Relaxed point defects in Sr2Pt7Ga12 (P-6)

Each is one defect in a periodic cell, named by the atoms that it adds and removes. Nearby atoms may have rearranged, and its site needn't be the most stable one. Unless it was free, the lattice is the bulk crystal's, which may come from another functional.

One interstitial Ne atom (Ga48NePt28Sr8), relaxed in r2SCAN with the lattice free:
85
Lattice="5.0556 8.7566 0 5.0556 -8.7566 0 0 0 -16.955" pbc="T T T"
Ga 3.875 -6.392 -14.833
Sr 5.065 -2.896 -14.833
Ga 8.689 -2.179 -14.833
Ga 2.633 -0.116 -14.833
Pt 7.67 0.122 -14.833
Ga 5.27 0.281 -14.833
Pt 1.32 2.096 -14.833
Ne 5.065 2.942 -14.833
Ga 2.659 4.095 -14.833
Ga 7.267 4.45 -14.833
Pt 6.206 6.608 -14.833
Sr 5.065 -8.733 -12.657
Ga 5.626 -5.289 -12.656
Ga 2.712 -2.185 -12.656
Ga 6.858 -1.213 -12.656
Ga 7.136 1.561 -12.675
Ga 2.834 1.839 -12.675
Ga 5.226 5.426 -12.675
Pt 3.093 -4.849 -12.604
Pt 7.744 -3.627 -12.604
Pt 4.36 -0.21 -12.604
Pt 5.065 2.942 -12.057
Pt 7.652 0.106 -10.564
Pt 1.316 2.12 -10.564
Pt 6.228 6.6 -10.564
Ga 3.868 -6.327 -10.544
Sr 5.065 -2.896 -10.54
Ga 8.635 -2.217 -10.544
Ga 2.693 -0.143 -10.544
Ga 5.281 0.963 -10.461
Ga 3.244 3.745 -10.461
Ga 6.671 4.118 -10.461
Ga 5.642 -5.276 -8.451
Ga 2.715 -2.205 -8.451
Ga 6.839 -1.206 -8.451
Sr 5.065 -8.733 -8.446
Pt 3.101 -4.826 -8.41
Pt 7.719 -3.631 -8.41
Pt 4.376 -0.23 -8.41
Ga 7.226 1.557 -8.448
Ga 2.786 1.763 -8.448
Pt 5.065 2.942 -8.356
Ga 5.184 5.506 -8.448
Ga 3.886 -6.316 -6.355
Sr 5.065 -2.896 -6.355
Ga 8.617 -2.207 -6.355
Ga 2.693 -0.164 -6.355
Pt 7.634 0.114 -6.355
Ga 5.283 1.077 -6.355
Pt 1.332 2.132 -6.355
Ga 3.341 3.686 -6.355
Ga 6.572 4.063 -6.355
Pt 6.23 6.58 -6.355
Pt 5.065 2.942 -4.354
Sr 5.065 -8.733 -4.264
Ga 5.642 -5.276 -4.26
Pt 3.101 -4.826 -4.3
Pt 7.719 -3.631 -4.3
Ga 2.715 -2.205 -4.26
Ga 6.839 -1.206 -4.26
Pt 4.376 -0.23 -4.3
Ga 7.226 1.557 -4.263
Ga 2.786 1.763 -4.263
Ga 5.184 5.506 -4.263
Ga 3.868 -6.327 -2.166
Sr 5.065 -2.896 -2.171
Ga 8.635 -2.217 -2.166
Ga 2.693 -0.143 -2.166
Ga 5.281 0.963 -2.249
Ga 3.244 3.745 -2.249
Ga 6.671 4.118 -2.249
Pt 7.652 0.106 -2.146
Pt 1.316 2.12 -2.146
Pt 6.228 6.6 -2.146
Pt 5.065 2.942 -0.653
Sr 5.065 -8.733 -0.053
Ga 5.626 -5.289 -0.054
Pt 3.093 -4.849 -0.106
Pt 7.744 -3.627 -0.106
Ga 2.712 -2.185 -0.054
Ga 6.858 -1.213 -0.054
Pt 4.36 -0.21 -0.106
Ga 7.136 1.561 -0.035
Ga 2.834 1.839 -0.035
Ga 5.226 5.426 -0.035
